Relaxed surfaces of Ba3GeO (Im-3)

Miller indices refer to the conventional cell with roughly a = 10.7 Å. A slab's termination, or an adsorbate's site, needn't be the most stable one. Unless it was free, the lattice is the bulk crystal's, which may come from another functional.

A (110) slab (24 Ba, 8 Ge and 8 O atoms), relaxed in r2SCAN+rVV10 with the first 16 atoms held:
40
Lattice="9.2613 0 0 -3.0871 8.7316 0 0 0 30.5015" pbc="T T F"
O 1.544 2.183 13.347
Ge 6.174 2.183 13.347
Ba 3.432 4.122 13.321
Ge 0 6.549 13.347
O 4.631 6.549 13.347
Ba 8.917 0.244 13.373
Ba 3.066 0.718 15.04
Ba 6.519 5.602 15.04
Ba 0.345 3.374 15.462
Ba 3.108 7.282 15.462
Ba 6.195 2.168 16.706
Ge 0 0 17.128
O 4.631 0 17.128
O -1.544 4.366 17.128
Ge 3.087 4.366 17.128
Ba -0.021 6.564 17.55
Ba 0.383 2.999 8.196
Ba 3.474 7.371 8.196
Ba -0.123 6.636 9.51
O -1.311 4.248 9.605
O 1.732 8.552 9.605
Ba 6.077 2.251 9.73
Ge 9.018 0.172 9.857
Ge 2.867 4.522 9.894
Ba 2.749 1.182 11.096
Ba 5.976 5.746 11.096
Ba -0.177 3.584 11.845
Ba 2.736 7.704 11.845
Ba 2.963 1.446 18.642
Ba 5.799 5.456 18.642
Ba -0.373 3.253 19.38
Ba 2.983 7.999 19.38
Ge 5.883 2.389 20.567
Ge -0.165 6.665 20.784
Ba -2.99 8.663 20.758
O 1.763 2.051 20.866
Ba 2.816 4.557 20.915
O 4.828 6.385 20.866
Ba 3.489 0.872 22.303
Ba 6.515 5.152 22.303

A (312) slab (48 Ba, 16 Ge and 16 O atoms), relaxed in r2SCAN+rVV10 with the first 34 atoms held:
80
Lattice="9.2613 0 0 3.0871 23.1017 0 0 0 29.1415" pbc="T T F"
Ba 3.432 19.611 12.197
Ba 8.917 13.634 12.337
Ba 6.195 7.714 12.496
Ba 2.742 15.877 12.667
O 4.631 9.901 12.807
Ge 9.261 9.901 12.807
Ge 6.174 21.452 12.807
O 10.805 21.452 12.807
Ba 6.519 3.924 12.947
Ba 3.066 12.087 13.118
Ba 9.606 6.167 13.278
Ba 5.83 0.191 13.418
Ba 6.153 17.327 13.616
Ba 9.282 19.514 13.927
O 4.631 2.475 14.236
Ge 9.261 2.475 14.236
Ge 6.174 14.026 14.236
O 10.805 14.026 14.236
Ba 3.066 8.538 14.546
Ba 6.195 10.725 14.856
Ba 3.432 4.76 15.055
Ba 12.004 21.885 15.195
Ba 9.282 15.965 15.355
Ba 2.742 1.026 15.525
O 1.544 6.6 15.665
Ge 6.174 6.6 15.665
Ge 3.087 18.151 15.665
O 7.718 18.151 15.665
Ba 9.606 12.175 15.805
Ba 6.153 20.338 15.976
Ba 3.432 14.418 16.136
Ba 8.917 8.441 16.276
Ba 6.153 2.476 16.474
Ba 9.282 4.663 16.785
Ba 8.702 0.801 8.161
Ba 9.367 14.79 8.866
Ba 2.796 17.676 9.129
Ge 3.552 20.892 9.151
Ba 3.055 0.067 9.307
Ba 5.791 5.033 9.547
Ba 9.441 11.162 9.655
O 1.257 1.683 9.858
O 7.835 13.088 10.015
Ge 2.804 13.313 10.118
Ge 6.248 1.624 10.185
Ba 6.329 19.059 10.167
Ba 9.53 4.079 10.268
Ba 9.726 21.126 10.425
Ba 5.746 15.045 10.472
Ba 2.858 8.822 10.889
Ba 5.918 11.411 10.943
O 4.603 17.346 11.109
Ge 9.194 17.285 11.127
O 7.578 5.496 11.263
Ge 3.315 5.772 11.688
Ba 0.098 0.284 11.788
Ba 3.17 2.478 12.036
Ge 9.078 22.209 16.571
O 7.628 10.702 16.928
Ge 3.286 10.86 16.882
O 4.633 22.35 17.325
Ba 6.302 16.645 17.458
Ba 9.364 19.086 17.621
Ge 3.023 3.224 18.114
Ba 6.582 12.89 18.06
O 7.788 3.256 18.243
Ba 5.744 8.917 18.225
Ba 2.663 6.699 18.424
Ge 9.445 14.963 18.4
Ba 9.39 1.432 18.508
O 4.466 14.475 18.471
Ba 3.355 20.411 18.808
Ba 6.765 22.627 18.928
Ba 3.108 16.786 19.142
Ba 5.919 4.831 19.27
O 4.761 6.989 19.321
Ba 2.698 12.92 19.39
Ge 6.293 19.183 19.372
O 10.771 18.603 19.701
Ba 8.881 17.526 20.79

A (312) slab (72 Ba, 24 Ge and 24 O atoms), relaxed in r2SCAN+rVV10 with the first 34 atoms held:
120
Lattice="9.2613 0 0 3.0871 23.1017 0 0 0 34.8577" pbc="T T F"
Ba 3.432 4.76 15.055
Ba 12.004 21.885 15.195
Ba 9.282 15.965 15.355
Ba 2.742 1.026 15.525
O 1.544 6.6 15.665
Ge 6.174 6.6 15.665
Ge 3.087 18.151 15.665
O 7.718 18.151 15.665
Ba 9.606 12.175 15.805
Ba 6.153 20.338 15.976
Ba 3.432 14.418 16.136
Ba 8.917 8.441 16.276
Ba 6.153 2.476 16.474
Ba 9.282 4.663 16.785
Ge 3.087 10.726 17.094
O 7.718 10.726 17.094
O 4.631 22.277 17.094
Ge 9.261 22.277 17.094
Ba 6.153 16.789 17.404
Ba 9.282 18.976 17.714
Ba 6.519 13.01 17.913
Ba 2.742 7.034 18.053
Ba 9.282 1.114 18.213
Ba 5.83 9.277 18.383
Ge 3.087 3.3 18.523
O 7.718 3.3 18.523
O 4.631 14.851 18.523
Ge 9.261 14.851 18.523
Ba 3.432 20.425 18.663
Ba 6.153 5.487 18.834
Ba 6.519 22.668 18.994
Ba 2.742 16.692 19.134
Ba 9.24 10.727 19.332
Ba 3.108 12.913 19.643
Ba 8.726 0.767 8.189
Ba 9.325 14.756 8.87
Ba 2.714 17.707 9.219
Ge 3.52 20.878 9.207
Ba 6.16 23.098 9.376
Ba 5.758 4.88 9.595
Ba 9.314 11.147 9.721
O 1.279 1.622 9.896
O 7.779 13.135 10.03
Ba 6.259 19.04 10.132
Ge 2.698 13.233 10.195
Ge 6.302 1.575 10.282
Ba 9.511 3.993 10.397
Ba 5.704 15.072 10.448
Ba 9.707 21.09 10.426
Ba 2.864 8.824 10.859
Ba 5.705 11.542 10.876
O 4.549 17.37 11.145
Ge 9.103 17.223 11.19
O 7.556 5.47 11.315
Ge 3.347 5.764 11.74
Ba 0.109 0.233 11.797
Ba 3.189 2.483 12.026
Ba 6.386 7.69 12.215
Ba 8.82 13.687 12.402
Ba 3.443 19.596 12.393
O 4.559 9.809 12.563
Ba 2.719 15.755 12.619
Ge 6.309 21.374 12.689
Ge 9.251 9.919 12.847
O 10.778 21.379 12.796
Ba 6.586 3.912 13.102
Ba 9.608 6.299 13.251
Ba 2.91 11.941 13.257
Ba 5.837 0.149 13.452
Ba 6.134 17.298 13.592
Ge 5.816 13.956 13.758
Ba 9.236 19.445 13.857
Ge 9.486 2.642 14.127
O 4.607 2.415 14.251
O 10.748 14.038 14.28
Ba 3.287 8.39 14.603
Ba 6.268 10.678 14.717
Ge 9.259 7.454 19.79
Ge 6.242 19.017 19.769
O 4.613 7.409 19.915
O 10.797 18.994 19.902
Ba 6.267 1.886 20.374
Ba 9.307 4.222 20.537
Ba 9.646 21.264 20.854
Ba 3.135 9.371 21.016
Ba 5.824 15.398 21.078
Ge 6.144 11.572 21.247
Ge 0.265 -0.001 21.286
Ba 8.921 17.438 21.254
O 10.761 11.444 21.358
O 4.695 0.074 21.488
Ba 6.615 7.829 21.74
Ba 2.904 2.116 21.825
Ba 3.468 5.663 21.75
Ba 9.043 13.527 21.841
Ba 3.057 18.831 22.234
Ge 2.783 15.568 22.282
Ba 6.024 21.212 22.318
Ge 6.415 4.294 22.631
O 1.466 4.186 22.653
O 7.637 15.78 23.123
Ba 9.491 9.907 23.256
Ba 3.155 12.483 23.28
Ba 8.856 2.23 23.841
Ba 9.654 6.236 23.835
Ge 9.21 19.739 23.797
O 4.71 19.769 23.914
O 7.598 7.941 24.11
Ge 3.285 8.389 24.14
Ba 5.573 0.076 24.198
Ba 6.404 18.087 24.351
Ba 6.181 10.278 24.619
Ba 9.827 15.982 24.669
Ba 6.359 13.934 24.78
O 7.754 0.36 24.905
Ba 12.034 21.334 24.903
Ba 5.854 6.433 25.119
Ge 9.331 12.553 25.115
O 4.604 12.089 25.374
Ba 2.755 10.98 26.511

A (321) slab (48 Ba, 16 Ge and 16 O atoms), relaxed in r2SCAN+rVV10 with the first 36 atoms held:
80
Lattice="9.2613 0 0 -3.0871 23.1017 0 0 0 28.3325" pbc="T T F"
Ge 3.087 1.65 11.858
O 7.718 1.65 11.858
O 1.544 13.201 11.858
Ge 6.174 13.201 11.858
Ba 0.345 7.593 12.037
Ba 3.066 4.946 12.508
Ba 3.432 22.45 12.628
Ba 5.83 16.842 12.807
Ba -0.021 11.291 12.967
Ba -0.021 15.116 12.958
Ge 3.087 9.076 13.287
O 7.718 9.076 13.287
O 1.544 20.626 13.287
Ge 6.174 20.626 13.287
Ba 6.195 3.035 13.616
Ba 6.195 6.861 13.608
Ba 0.345 1.309 13.767
Ba -0.345 18.803 13.946
Ba 3.108 13.206 14.067
Ba 5.83 10.558 14.537
Ge 0 4.95 14.716
O 4.631 4.95 14.716
O -1.544 16.501 14.716
Ge 3.087 16.501 14.716
Ba 0.345 22.444 14.895
Ba 3.066 19.797 15.366
Ba 6.519 14.2 15.486
Ba -0.345 8.592 15.665
Ba 3.066 3.04 15.825
Ba 3.066 6.866 15.817
O 1.544 0.825 16.145
Ge 6.174 0.825 16.145
Ge 0 12.376 16.145
O 4.631 12.376 16.145
Ba 6.195 17.886 16.474
Ba 6.195 21.712 16.466
Ba 0.389 20.038 8.145
Ba -0.525 6.718 8.553
O -1.505 21.162 9.24
Ba 6.409 15.652 9.389
Ge 3.12 21.56 9.505
Ba 3.196 7.264 9.573
Ge 0.449 9.753 9.611
Ba -0.286 12.856 9.664
Ba 5.665 1.983 9.921
Ba 6.026 19.436 9.891
Ba -3.074 23.094 9.857
O 1.288 5.918 10.268
Ge 6.272 5.781 10.518
O 4.715 17.058 10.481
Ge -0.188 17.326 10.476
Ba 2.791 15.413 10.626
Ba 3.122 11.421 10.792
Ba 6.613 9.515 10.897
Ba -0.192 3.892 11.217
Ba -0.087 21.545 11.357
Ba 2.754 18.947 11.568
Ba 0.364 16.188 16.506
Ba 2.696 10.412 16.855
Ba 6.103 5.108 16.985
Ge 5.864 8.443 17.132
Ba 8.899 2.572 17.21
Ge 0.092 19.777 17.344
O 4.455 19.676 17.489
O 1.759 8.103 17.638
Ba 3.481 14.248 17.692
Ba 6.445 11.516 18.067
O 7.688 4.163 18.676
Ge 3.035 4.322 18.746
Ba 0.152 6.001 18.656
Ge 6.411 15.435 18.672
Ba 3.293 17.848 18.75
Ba 2.764 21.771 18.665
Ba 2.672 0.707 18.854
O 1.269 15.988 18.946
Ba 3.551 7.576 19.373
Ba -0.024 13.941 19.414
O 4.779 0.534 19.796
Ba -0.567 17.704 19.786
Ba 5.837 2.733 19.887

A (301) slab (48 Ba, 16 Ge and 16 O atoms), relaxed in r2SCAN+rVV10 with the first 35 atoms held:
80
Lattice="10.694 0 0 5.347 16.9087 0 0 0 29.7161" pbc="T T F"
Ba 2.393 1.146 12.227
Ba 8.301 1.146 12.227
Ba 8.337 9.211 12.393
Ba 13.051 9.211 12.393
Ba 10.694 12.202 12.761
Ge 5.347 3.382 12.973
Ge 10.694 3.382 12.973
O 8.02 11.836 12.973
O 13.367 11.836 12.973
Ba 5.347 11.47 13.185
Ba 7.704 14.461 13.552
Ba 13.684 14.461 13.552
Ba 2.393 5.618 13.718
Ba 8.301 5.618 13.718
Ba 10.694 16.743 14.274
O 2.673 0 14.663
O 8.02 0 14.663
Ge 5.347 8.454 14.663
Ge 10.694 8.454 14.663
Ba 10.694 0.166 15.053
Ba 8.301 11.291 15.609
Ba 13.087 11.291 15.609
Ba 2.99 2.448 15.775
Ba 7.704 2.448 15.775
Ba 5.347 5.439 16.142
O 2.673 5.073 16.354
O 8.02 5.073 16.354
Ge 5.347 13.527 16.354
Ge 10.694 13.527 16.354
Ba 10.694 4.707 16.566
Ba 8.337 7.698 16.934
Ba 13.051 7.698 16.934
Ba 8.301 15.763 17.1
Ba 13.087 15.763 17.1
Ba 5.347 9.98 17.656
Ge 5.347 5.413 8.557
Ba 3.093 8.013 8.759
Ba 7.601 8.013 8.759
Ba 8.104 16.016 9.166
Ba 13.284 16.016 9.166
Ba 10.694 1.843 9.494
O 2.644 1.499 9.678
O 8.05 1.499 9.678
Ba 5.347 1.892 9.738
Ba 2.835 4.357 10.081
Ba 7.859 4.357 10.081
Ge 10.694 10.01 10.116
Ge 5.347 9.971 10.199
Ba 7.825 12.151 10.226
Ba 13.563 12.151 10.226
Ba 10.694 6.77 11.012
Ge 5.347 15.489 11.141
O 2.624 6.74 11.173
O 8.07 6.74 11.173
Ge 10.694 15.398 11.209
Ba 5.347 6.822 11.643
Ba 10.694 10.343 18.072
Ge 10.694 1.63 18.167
Ge 5.347 1.69 18.179
O 8.022 10.127 18.151
O 13.366 10.127 18.151
Ba 2.878 4.742 19.034
Ba 7.816 4.742 19.034
Ge 10.694 6.775 19.345
Ba 5.347 15.317 19.347
Ge 5.347 6.971 19.437
Ba 7.887 12.544 19.409
Ba 13.501 12.544 19.409
O 8.042 15.162 19.559
O 13.346 15.162 19.559
Ba 10.694 14.864 20.059
Ba 2.712 1.045 20.223
Ba 7.982 1.045 20.223
Ba 8.25 8.839 20.563
Ba 13.138 8.839 20.563
Ge 10.694 11.556 20.904
O 2.725 3.346 21.127
O 7.969 3.346 21.127
Ba 10.694 3.889 21.232
Ba 5.347 3.878 21.492

A (211) slab (36 Ba, 12 Ge and 12 O atoms), relaxed in r2SCAN+rVV10 with the first 22 atoms held:
60
Lattice="9.2613 0 0 0 15.1236 0 0 0 28.6537" pbc="T T F"
Ba 2.742 5.473 12.022
Ba 3.432 9.228 12.266
Ba 3.108 13.035 12.539
Ba 6.519 11.369 13.014
O 1.544 0 13.258
Ge 6.174 0 13.258
O 1.544 7.562 13.258
Ge 6.174 7.562 13.258
Ba 5.83 3.755 13.502
Ba 9.24 2.089 13.976
Ba 8.917 5.895 14.25
Ba 0.345 9.65 14.493
Ba 9.24 13.457 14.707
Ba 3.108 0.422 15.426
Ge 3.087 3.781 15.441
O 7.718 3.781 15.441
Ge 3.087 11.343 15.441
O 7.718 11.343 15.441
Ba 3.066 7.14 15.456
Ba 6.195 9.228 16.174
Ba 5.83 13.035 16.388
Ba 6.519 1.666 16.632
Ba 0.1 15.09 7.375
Ba 0.142 6.43 8.009
Ba 2.682 3.369 9.012
O 7.707 15.115 9.04
O 7.628 7.552 9.149
Ba 2.42 11.277 9.196
Ge 2.84 14.974 9.2
Ge 3.019 7.542 9.337
Ba 5.933 9.398 9.264
Ba 5.784 13.494 9.684
Ba 6.597 2.087 9.874
Ba 6.053 5.829 10.234
O 4.563 11.298 10.766
O 4.476 3.634 10.882
Ge 9.141 3.97 11.06
Ba 9.202 14.705 11.142
Ba 9.139 8.101 11.193
Ge 0.212 11.411 11.617
Ba 3.339 1.5 11.959
Ba 6.233 5.521 16.852
Ba 0.357 3.834 17.283
Ge 9.142 7.463 17.574
O 4.774 0.076 17.806
Ge 0.119 0.23 17.75
O 4.725 7.453 17.895
Ba 8.815 11.322 18.033
Ba 2.803 9.533 18.497
Ba 3.446 2.045 18.782
Ba 2.753 13.292 19.024
Ge 5.638 11.377 19.152
Ba 3.45 5.599 19.262
O 1.527 11.367 19.322
Ge 6.411 3.672 19.582
O 1.384 3.926 19.725
Ba 6.302 8.339 19.731
Ba 6.455 14.536 19.668
Ba 9.001 5.724 20.395
Ba 9.166 2.074 20.545

A (310) slab (48 Ba, 16 Ge and 16 O atoms), relaxed in r2SCAN+rVV10 with the first 34 atoms held:
80
Lattice="10.694 0 0 -5.347 16.9087 0 0 0 29.4926" pbc="T T F"
Ba -2.357 9.566 12.381
Ba 2.357 9.566 12.381
Ba 2.393 0.745 12.593
Ba 8.301 0.745 12.593
Ba 5.347 3.17 12.772
O 2.673 3.382 13.138
O 8.02 3.382 13.138
Ge 0 11.836 13.138
Ge 5.347 11.836 13.138
Ba 0 3.594 13.504
Ba 2.954 6.018 13.683
Ba 7.74 6.018 13.683
Ba -2.357 14.107 13.895
Ba 2.357 14.107 13.895
Ba 5.347 8.843 14.663
Ge 0 0 14.829
Ge 5.347 0 14.829
O -2.673 8.454 14.829
O 2.673 8.454 14.829
Ba 0 8.065 14.995
Ba 2.99 2.802 15.763
Ba 7.704 2.802 15.763
Ba -2.393 10.89 15.975
Ba 2.393 10.89 15.975
Ba 5.347 13.315 16.154
Ge 0 5.073 16.52
Ge 5.347 5.073 16.52
O -2.673 13.527 16.52
O 2.673 13.527 16.52
Ba 0 13.739 16.886
Ba -2.954 16.163 17.065
Ba 2.954 16.163 17.065
Ba 2.99 7.343 17.277
Ba 7.704 7.343 17.277
Ba 5.347 4.522 8.133
Ba 0 4.642 8.059
O 2.637 5.094 8.351
O 8.057 5.094 8.351
Ge 5.347 13.785 8.749
Ba -3.026 16.454 8.909
Ba 3.026 16.454 8.909
Ba 2.742 7.382 9.287
Ba 7.952 7.382 9.287
Ba 0 10.076 9.511
Ge 5.347 1.613 9.918
O -2.587 10.138 9.919
O 2.587 10.138 9.919
Ba 5.347 10.341 9.885
Ge 0 1.607 10.166
Ba -2.629 12.783 10.22
Ba 2.629 12.783 10.22
Ba 2.555 3.703 10.441
Ba 8.139 3.703 10.441
Ge 5.347 6.76 11.337
Ge 0 6.864 11.359
O -2.639 15.262 11.358
O 2.639 15.262 11.358
Ba 0 15.638 11.43
Ba 5.347 15.023 11.698
Ba 0 1.798 18.003
Ba 5.347 1.413 18.086
Ge 0 9.787 18.239
Ge 5.347 10.184 18.177
O 2.67 1.721 18.285
O 8.024 1.721 18.285
Ba 2.876 4.142 19.287
Ba 7.818 4.142 19.287
Ba -2.985 13.236 19.282
Ba 2.985 13.236 19.282
Ge 5.347 15.527 19.375
Ba 0 6.698 19.577
Ge 0 15.385 19.556
O 2.768 6.952 19.843
O 7.926 6.952 19.843
Ba -2.734 9.356 20.289
Ba 2.734 9.356 20.289
Ba 5.347 6.439 20.596
Ba 2.935 0.482 20.75
Ba 7.759 0.482 20.75
Ge 5.347 3.111 20.996

A (411) slab (60 Ba, 20 Ge and 20 O atoms), relaxed in r2SCAN+rVV10 with the first 39 atoms held:
100
Lattice="15.1236 0 0 -7.5618 16.041 0 0 0 27.9809" pbc="T T F"
Ba 9.65 11.293 11.724
Ba -1.666 11.703 11.83
Ba 11.369 4.949 11.981
Ge 0 5.347 12.122
Ge 7.562 5.347 12.122
O -3.781 13.367 12.122
O 3.781 13.367 12.122
Ba 3.755 5.745 12.262
Ba -5.895 15.032 12.413
Ba -2.089 15.442 12.519
Ba 1.666 14.845 12.941
Ba 5.473 15.231 13.116
O 0 0.891 13.382
O 7.562 0.891 13.382
Ge -3.781 8.912 13.382
Ba 0.422 8.887 13.373
Ge 3.781 8.912 13.382
Ba 7.14 8.936 13.39
Ba 2.089 2.592 13.647
Ba 5.895 2.978 13.822
Ba 9.65 2.381 14.245
Ba 13.457 2.791 14.351
Ba 3.807 12.078 14.501
O 3.781 4.456 14.642
O 11.343 4.456 14.642
Ge 0 12.476 14.642
Ge 7.562 12.476 14.642
Ba -3.807 12.874 14.783
Ba 9.228 6.12 14.933
Ba -2.089 6.531 15.04
Ba 1.666 5.934 15.462
Ba 5.473 6.319 15.637
Ge 3.781 0 15.902
Ba 7.14 0.024 15.911
Ge 11.343 0 15.902
O 0 8.02 15.902
O 7.562 8.02 15.902
Ba -7.14 16.017 15.894
Ba 9.65 9.722 16.168
Ba 6.282 0.648 7.923
Ba 1.262 0.754 7.902
Ba 7.744 11.219 8.363
Ba -0.354 11.265 8.359
O 0.072 2.721 8.62
O 7.39 2.652 8.635
Ba -1.887 4.353 8.754
Ge 4 10.827 8.837
Ba 9.446 4.154 8.909
Ge -3.694 10.588 9.058
Ba 1.86 4.33 9.438
Ba 5.593 4.277 9.38
Ba -3.818 13.829 9.466
Ba 3.812 14.402 9.485
O 11.298 5.88 9.637
Ba 2.014 8.171 9.556
O 3.755 6.243 9.775
Ge 7.555 14.26 9.77
Ba 5.617 8.209 10.01
Ge -0.104 14.219 9.954
Ba 9.614 7.92 10.275
Ba -1.909 8.05 10.401
Ge 3.696 1.663 10.592
O 0.067 9.82 10.598
O 7.595 9.824 10.706
Ba 8.059 1.531 10.89
Ba -0.56 1.598 10.863
Ge 11.311 1.817 11.018
Ba 2.078 11.486 11.287
Ba 5.889 11.854 11.438
Ba -1.802 10.071 16.256
Ba 2.003 9.641 16.534
Ba 5.881 9.903 16.658
Ba 3.765 3.162 16.878
Ge 7.317 3.552 17.123
Ge 0.24 3.337 17.199
O 3.808 11.525 17.344
O -3.729 11.625 17.347
Ba 11.476 4.225 17.582
Ba 1.803 13.36 17.6
Ba 5.783 13.394 17.678
Ge 11.395 7.516 17.829
Ba -5.795 13.091 18.077
Ge 3.565 6.957 18.323
Ba -1.769 13.233 18.308
O 7.711 15.222 18.297
O -0.173 15.312 18.318
Ba 8.153 7.348 18.51
Ba -0.382 7.484 18.522
Ba 9.376 1.26 18.71
Ba 13.277 1.115 18.777
Ge 0.14 10.686 19.03
Ba 1.933 0.71 19.116
Ge 7.638 10.576 19.147
Ba 5.676 0.881 19.202
O 11.36 2.433 19.188
O 3.801 2.94 19.505
Ba -3.802 10.177 19.622
Ba 3.71 10.126 19.684
Ba 1.881 4.52 19.837
Ba 5.564 4.697 19.776

A (411) slab (60 Ba, 20 Ge and 20 O atoms), relaxed in r2SCAN+rVV10 with the first 39 atoms held:
100
Lattice="15.1236 0 0 -7.5618 16.041 0 0 0 28.8005" pbc="T T F"
Ba 5.895 11.89 12.122
Ba 9.65 11.293 12.544
Ba -1.666 11.703 12.65
Ba 11.369 4.949 12.8
Ge 0 5.347 12.941
Ge 7.562 5.347 12.941
O -3.781 13.367 12.941
O 3.781 13.367 12.941
Ba 3.755 5.745 13.082
Ba -5.895 15.032 13.233
Ba -2.089 15.442 13.339
Ba 1.666 14.845 13.761
Ba 5.473 15.231 13.936
O 0 0.891 14.201
O 7.562 0.891 14.201
Ge -3.781 8.912 14.201
Ba 0.422 8.887 14.193
Ge 3.781 8.912 14.201
Ba 7.14 8.936 14.21
Ba 2.089 2.592 14.467
Ba 5.895 2.978 14.642
Ba 9.65 2.381 15.064
Ba 13.457 2.791 15.17
Ba 3.807 12.078 15.321
O 3.781 4.456 15.462
O 11.343 4.456 15.462
Ge 0 12.476 15.462
Ge 7.562 12.476 15.462
Ba -3.807 12.874 15.603
Ba 9.228 6.12 15.753
Ba -2.089 6.531 15.859
Ba 1.666 5.934 16.281
Ba 5.473 6.319 16.457
Ge 3.781 0 16.722
Ba 7.14 0.024 16.731
Ge 11.343 0 16.722
O 0 8.02 16.722
O 7.562 8.02 16.722
Ba -7.14 16.017 16.713
Ba -3.592 7.668 8.114
Ge -0.42 7.157 8.531
Ba 6.381 0.596 8.709
Ba 1.412 0.832 8.821
Ba -0.416 10.827 9.115
Ba 7.795 11.177 9.146
Ba -1.874 4.323 9.306
O 0.1 2.733 9.42
O 7.387 2.627 9.45
Ge 4.065 10.908 9.622
Ba 9.37 4.191 9.788
Ge -3.792 10.452 9.809
Ba 1.7 4.651 10.009
Ba 5.51 4.207 10.205
O 11.179 6.098 10.228
Ba -3.771 13.766 10.276
Ba 3.786 14.464 10.326
Ba 2.03 8.219 10.384
O 3.818 6.227 10.596
Ge 7.656 14.248 10.555
Ba 5.62 8.186 10.752
Ge -0.089 14.192 10.776
Ge 3.681 1.643 11.43
Ba -1.779 7.918 11.372
Ba 9.502 7.91 11.361
O 7.578 9.818 11.574
O 0.06 9.852 11.556
Ba 8.054 1.515 11.714
Ba -0.538 1.747 11.694
Ge 11.293 1.778 12.004
Ba 2.06 11.54 12.065
Ba 9.567 9.808 16.877
Ba -1.816 10.059 16.963
Ba 3.827 3.181 17.714
Ba 2.029 9.584 17.776
Ba 5.627 9.769 17.894
O 3.846 11.636 17.863
Ge 0.242 3.302 18.048
Ge 7.405 3.621 18.015
O -3.901 11.661 18.079
Ba 5.539 13.612 18.2
Ba 11.595 4.154 18.376
Ba 1.657 13.223 18.506
Ge 11.341 7.504 18.58
Ba -6.001 13.003 18.841
Ba -1.992 13.393 18.975
Ge 3.592 6.747 19.078
O 7.703 15.133 19.088
O -0.146 15.311 19.136
Ba 8.278 7.031 19.159
Ba -0.466 7.426 19.314
Ba 9.5 1.203 19.421
Ba 2.079 0.65 19.826
Ba 13.433 1.124 19.821
Ge -0.369 10.691 19.77
O 11.467 2.383 20.01
Ba 5.839 0.94 20.167
O 3.845 2.832 20.339
Ba -3.549 10.202 20.35
Ba 1.895 4.433 20.677
Ba 5.539 4.689 20.656
